Computed properties of Mg6RuS6O2 (I4/mmm)

This crystal was derived from Mg6FeO8 (Fm-3m; itself a constructed crystal) by replacing 75% of the O by S in an ordered pattern, then replacing Fe by Ru.

How was it computed?
HSE06: hybrid DFT (our DFT code), gave the structure
r2SCAN: meta-GGA DFT (our DFT code), relaxed for itself
PBEsol+SOC: plane-wave DFT (VASP), at the HSE06 geometry

Computing times, on virtual CPUs of a shared AMD EPYC server
Method | k-points | One run
HSE06 (our DFT code) | 5×5×5 | 59 s on 8 CPUs
HSE06 (VASP) | 2×2×2 | not given
r2SCAN (our DFT code) | 5×5×5 | 98 s on 1 CPU
PBEsol+SOC (VASP) | 5×5×5 | not given
TM (VASP) | 5×5×5 | not given
r2SCAN+rVV10 (VASP) | 5×5×5 | not given
HSE03 (our DFT code) | 3×3×3 | 67 s on 2 CPUs
One run is the wall time to compute the 15-atom cell from scratch, at fixed geometry with those k-points, plus any analysis of its bands, orbitals and charges, which differs between methods. Semilocal runs correct the energies, forces and stresses of HSE06 (VASP) for a coarse k-mesh, and a single run's time leaves them out.

A machine-learned potential finds that this structure, once disturbed, distorts and gains at least 62 meV per atom. The formation energy's elemental references include the S8 molecule. The spins were started parallel, and another order may lie lower.

What does the calculation predict?
Property | HSE06 | r2SCAN | PBEsol+SOC
Band gap (eV) | 2.17 | 0.82 | 0.21
Formation energy (eV/atom) | −1.413 | −1.503 | n/a
Spin moment per atom (μB) | 0.13 | 0.13 | 0.13
Volume per atom (Å³) | 16.73 | 16.78 | n/a

In HSE06 the valence edge is mainly Ru d and S p; the conduction edge is mainly Ru d. PBEsol+DMFT in the program w2dynamics has no result, as its self-consistent loop didn't settle.

What is known of its stability?
At 0 K, the machine-learned potential PET-OMat-S finds it unstable, with imaginary vibration at the zone centre (down to 207i cm⁻¹).

Where are the atoms?
{"space_group": "I4/mmm (No. 139)", "abc_angstrom": [7.039, 7.039, 10.126], "angles": [90, 90, 90], "sites": [["S", "4d", 0, 0.5, 0.25], ["S", "8h", 0.2447, 0.2447, 0], ["O", "4e", 0, 0, 0.1946], ["Mg", "8f", 0.25, 0.25, 0.25], ["Mg", "4c", 0, 0.5, 0], ["Ru", "2a", 0, 0, 0]]}